Relaxed structures: SrCu3O4

In SrCu3O4, a fraction x of the O atoms was replaced by S. Every composition used one cell of 8 atoms with 4 of these sites, and the atoms and the lattice relaxed.

SrCu3O4 (Cmmm), spin-polarized, relaxed in r2SCAN+D3(BJ)-ATM (our DFT code):
{"group": "Cmmm", "cell": {"a": 5.461, "b": 10.903, "c": 3.517}, "sites": [["Cu", "2c", 0, 0.5, 0.5], ["Cu", "4j", 0, 0.249, 0.5], ["O", "8q", 0.2474, 0.3739, 0.5], ["Sr", "2a", 0, 0, 0]]}

SrCu3O4 (Cmmm), spin-polarized, relaxed in WC (SIESTA) (doubtful):
{"group": "Cmmm", "cell": {"a": 5.464, "b": 10.926, "c": 3.552}, "sites": [["Cu", "2c", 0, 0.5, 0.5], ["Cu", "4j", 0, 0.2506, 0.5], ["O", "8q", 0.2477, 0.1263, 0.5], ["Sr", "2a", 0, 0, 0]]}

SrCu3SO3 (Pm), unstable to distortion according to a learned potential, relaxed in PBEsol (our DFT code):
{"group": "Pm", "cell": {"a": 5.592, "b": 3.926, "c": 6.201, "beta": 111.78}, "sites": [["Cu", "1b", 0.2657, 0.5, 0.5153], ["Cu", "1b", 0.4755, 0.5, 0.0034], ["Cu", "1b", 0.7571, 0.5, 0.5199], ["O", "1b", 0.1148, 0.5, 0.7492], ["O", "1b", 0.4181, 0.5, 0.2906], ["O", "1b", 0.61, 0.5, 0.7562], ["S", "1b", 0.8932, 0.5, 0.239], ["Sr", "1a", 0.9656, 0, 0.9263]]}

SrCu3SO3 (Pm), unstable to distortion according to a learned potential, relaxed in r2SCAN+D3(BJ)-ATM (our DFT code):
{"group": "Pm", "cell": {"a": 5.669, "b": 3.798, "c": 6.274, "beta": 114.14}, "sites": [["Cu", "1b", 0.2661, 0.5, 0.5141], ["Cu", "1b", 0.4773, 0.5, 0.995], ["Cu", "1b", 0.745, 0.5, 0.517], ["O", "1b", 0.1168, 0.5, 0.7453], ["O", "1b", 0.3954, 0.5, 0.2738], ["O", "1b", 0.6155, 0.5, 0.7541], ["S", "1b", 0.8815, 0.5, 0.2461], ["Sr", "1a", 0.0024, 0, 0.9546]]}

SrCu3S2O2 (Amm2), unstable to distortion according to a learned potential, relaxed in PBEsol (our DFT code):
{"group": "Amm2", "cell": {"a": 3.887, "b": 11.481, "c": 6.086}, "sites": [["Cu", "2b", 0.5, 0, 0.5485], ["Cu", "4e", 0.5, 0.2465, 0.0018], ["O", "4e", 0.5, 0.1344, 0.7516], ["S", "4e", 0.5, 0.1134, 0.2569], ["Sr", "2a", 0, 0, 0.9308]]}

SrCu3S2O2 (Amm2), unstable to distortion according to a learned potential, relaxed in r2SCAN+D3(BJ)-ATM (our DFT code):
{"group": "Amm2", "cell": {"a": 3.855, "b": 11.654, "c": 6.069}, "sites": [["Cu", "2b", 0.5, 0, 0.545], ["Cu", "4e", 0.5, 0.2469, 0.0023], ["O", "4e", 0.5, 0.1327, 0.7511], ["S", "4e", 0.5, 0.1164, 0.2579], ["Sr", "2a", 0, 0, 0.9325]]}

SrCu3S2O2 (Amm2), unstable to distortion according to a learned potential, relaxed in HSE06 (our DFT code) (doubtful: it relaxed to a cell whose proportions differ from the given one's by over 8%):
{"group": "Amm2", "cell": {"a": 3.925, "b": 10.923, "c": 6.455}, "sites": [["Cu", "2b", 0.5, 0, 0.4453], ["Cu", "4e", 0.5, 0.2477, 0.4966], ["O", "4e", 0.5, 0.1375, 0.2374], ["S", "4e", 0.5, 0.1012, 0.7496], ["Sr", "2a", 0, 0, 0.0877]]}

SrCu3S2O2 (Amm2), unstable to distortion according to a learned potential, relaxed in WC (SIESTA) (doubtful: it relaxed to a cell whose proportions differ from the given one's by over 8%):
{"group": "Amm2", "cell": {"a": 3.836, "b": 11.049, "c": 6.377}, "sites": [["Cu", "2b", 0.5, 0, 0.5521], ["Cu", "4e", 0.5, 0.248, 0.5047], ["O", "4e", 0.5, 0.1359, 0.7614], ["S", "4e", 0.5, 0.1068, 0.2499], ["Sr", "2a", 0, 0, 0.9159]]}

SrCu3S3O (Pm), unstable to distortion according to a learned potential, relaxed in PBEsol (our DFT code):
{"group": "Pm", "cell": {"a": 6.127, "b": 4.005, "c": 6.878, "beta": 116.3}, "sites": [["Cu", "1b", 0.226, 0.5, 0.5185], ["Cu", "1b", 0.4622, 0.5, 0.9868], ["Cu", "1b", 0.7887, 0.5, 0.5191], ["O", "1b", 0.1204, 0.5, 0.7577], ["S", "1b", 0.3971, 0.5, 0.2855], ["S", "1b", 0.6183, 0.5, 0.7473], ["S", "1b", 0.8614, 0.5, 0.2237], ["Sr", "1a", 0.026, 0, 0.9614]]}

SrCu3S3O (Pm), unstable to distortion according to a learned potential, relaxed in r2SCAN+D3(BJ)-ATM (our DFT code):
{"group": "Pm", "cell": {"a": 6.181, "b": 3.966, "c": 6.933, "beta": 116.46}, "sites": [["Cu", "1b", 0.2879, 0.5, 0.5174], ["Cu", "1b", 0.5225, 0.5, 0.9865], ["Cu", "1b", 0.7355, 0.5, 0.5196], ["O", "1b", 0.6327, 0.5, 0.7522], ["S", "1b", 0.1304, 0.5, 0.7491], ["S", "1b", 0.3701, 0.5, 0.2333], ["S", "1b", 0.8865, 0.5, 0.2816], ["Sr", "1a", 0.9343, 0, 0.9602]]}

SrCu3S3O (Pm), unstable to distortion according to a learned potential, relaxed in HSE06 (our DFT code):
{"group": "Pm", "cell": {"a": 6.22, "b": 4.094, "c": 6.904, "beta": 115.93}, "sites": [["Cu", "1b", 0.2892, 0.5, 0.5218], ["Cu", "1b", 0.5217, 0.5, 0.9827], ["Cu", "1b", 0.7353, 0.5, 0.517], ["O", "1b", 0.636, 0.5, 0.7515], ["S", "1b", 0.1223, 0.5, 0.7517], ["S", "1b", 0.3724, 0.5, 0.2324], ["S", "1b", 0.8908, 0.5, 0.283], ["Sr", "1a", 0.9322, 0, 0.9598]]}

SrCu3S4 (Cmmm), unstable to distortion according to a learned potential, relaxed in PBEsol (our DFT code):
{"group": "Cmmm", "cell": {"a": 6.531, "b": 12.671, "c": 4.128}, "sites": [["Cu", "2c", 0, 0.5, 0.5], ["Cu", "4j", 0, 0.2433, 0.5], ["S", "8q", 0.2394, 0.3714, 0.5], ["Sr", "2a", 0, 0, 0]]}

SrCu3S4 (Cmmm), unstable to distortion according to a learned potential, relaxed in r2SCAN+D3(BJ)-ATM (our DFT code):
{"group": "Cmmm", "cell": {"a": 6.531, "b": 12.84, "c": 4.089}, "sites": [["Cu", "2c", 0, 0.5, 0.5], ["Cu", "4j", 0, 0.246, 0.5], ["S", "8q", 0.2422, 0.3712, 0.5], ["Sr", "2a", 0, 0, 0]]}

SrCu3S4 (Cmmm), unstable to distortion according to a learned potential, relaxed in HSE06 (our DFT code):
{"group": "Cmmm", "cell": {"a": 6.543, "b": 12.897, "c": 4.243}, "sites": [["Cu", "2c", 0, 0.5, 0.5], ["Cu", "4j", 0, 0.2497, 0.5], ["S", "8q", 0.2487, 0.3714, 0.5], ["Sr", "2a", 0, 0, 0]]}
